Relaxed crystal structures

Mg3FeO4 (C2/m), relaxed in r2SCAN+U:
{"group": "C2/m", "cell": {"a": 19.753, "b": 3.009, "c": 5.155, "beta": 86.62}, "sites": [["Mg", "2a", 0, 0, 0], ["Mg", "2d", 0, 0.5, 0.5], ["Mg", "4i", 0.123, 0, 0.6366], ["Mg", "4i", 0.3772, 0, 0.8627], ["Fe", "4i", 0.2501, 0, 0.2476], ["O", "4i", 0.0614, 0, 0.319], ["O", "4i", 0.1826, 0, 0.9597], ["O", "4i", 0.3169, 0, 0.5404], ["O", "4i", 0.4386, 0, 0.1812]]}

CaFeO(AsO4) (P212121), relaxed in r2SCAN+U:
{"group": "P2_12_12_1", "cell": {"a": 5.905, "b": 7.614, "c": 8.938}, "sites": [["Ca", "4a", 0.0207, 0.1573, 0.1648], ["Fe", "4a", 0.247, 0.2601, 0.5072], ["As", "4a", 0.0218, 0.6017, 0.6943], ["O", "4a", 0.0097, 0.136, 0.4178], ["O", "4a", 0.0092, 0.9237, 0.9215], ["O", "4a", 0.099, 0.7645, 0.5785], ["O", "4a", 0.231, 0.1332, 0.7194], ["O", "4a", 0.2423, 0.577, 0.8137]]}

CaFeO(AsO4) (C2/c), relaxed in r2SCAN+U:
{"group": "C2/c", "cell": {"a": 6.737, "b": 8.971, "c": 6.958, "beta": 112.31}, "sites": [["Ca", "4e", 0, 0.1772, 0.25], ["Fe", "4b", 0, 0.5, 0], ["As", "4e", 0, 0.1755, 0.75], ["O", "4e", 0, 0.5724, 0.75], ["O", "8f", 0.1753, 0.0612, 0.9273], ["O", "8f", 0.387, 0.2175, 0.3821]]}

CaFeO(AsO4) (P-1), relaxed in r2SCAN+U:
{"group": "P-1", "cell": {"a": 5.672, "b": 5.545, "c": 6.956, "alpha": 101.69, "beta": 104.5, "gamma": 106.45}, "sites": [["Ca", "2i", 0.8117, 0.1668, 0.2668], ["Fe", "1e", 0.5, 0.5, 0], ["Fe", "1h", 0.5, 0.5, 0.5], ["As", "2i", 0.8296, 0.181, 0.7546], ["O", "2i", 0.4299, 0.5745, 0.7474], ["O", "2i", 0.1242, 0.2225, 0.9161], ["O", "2i", 0.7493, 0.8988, 0.5621], ["O", "2i", 0.1613, 0.5841, 0.3693], ["O", "2i", 0.3768, 0.823, 0.1061]]}

Ni2FeSbO6 (R3), relaxed in r2SCAN+U:
{"group": "R3", "cell": {"a": 5.121, "c": 13.84}, "sites": [["Ni", "3a", 0, 0, 0], ["Ni", "3a", 0, 0, 0.4944], ["Fe", "3a", 0, 0, 0.2048], ["Sb", "3a", 0, 0, 0.6981], ["O", "9b", 0.0356, 0.3519, 0.7664], ["O", "9b", 0.0374, 0.6773, 0.2686]]}

MgFeSiO4 (Pnma), relaxed in r2SCAN+U:
{"group": "Pnma", "cell": {"a": 10.376, "b": 6.074, "c": 4.76}, "sites": [["Mg", "4a", 0, 0, 0], ["Fe", "4c", 0.2212, 0.25, 0.4816], ["Si", "4c", 0.4071, 0.25, 0.9251], ["O", "4c", 0.0501, 0.25, 0.7288], ["O", "4c", 0.4138, 0.25, 0.2637], ["O", "8d", 0.1613, 0.5345, 0.2798]]}

MgFeSiO4 (Pnma), relaxed in r2SCAN+U:
{"group": "Pnma", "cell": {"a": 10.32, "b": 5.982, "c": 4.832}, "sites": [["Fe", "4a", 0, 0, 0], ["Mg", "4c", 0.2774, 0.25, 0.9939], ["Si", "4c", 0.0983, 0.25, 0.4301], ["O", "4c", 0.0976, 0.25, 0.7672], ["O", "4c", 0.4502, 0.25, 0.2014], ["O", "8d", 0.1676, 0.0342, 0.285]]}
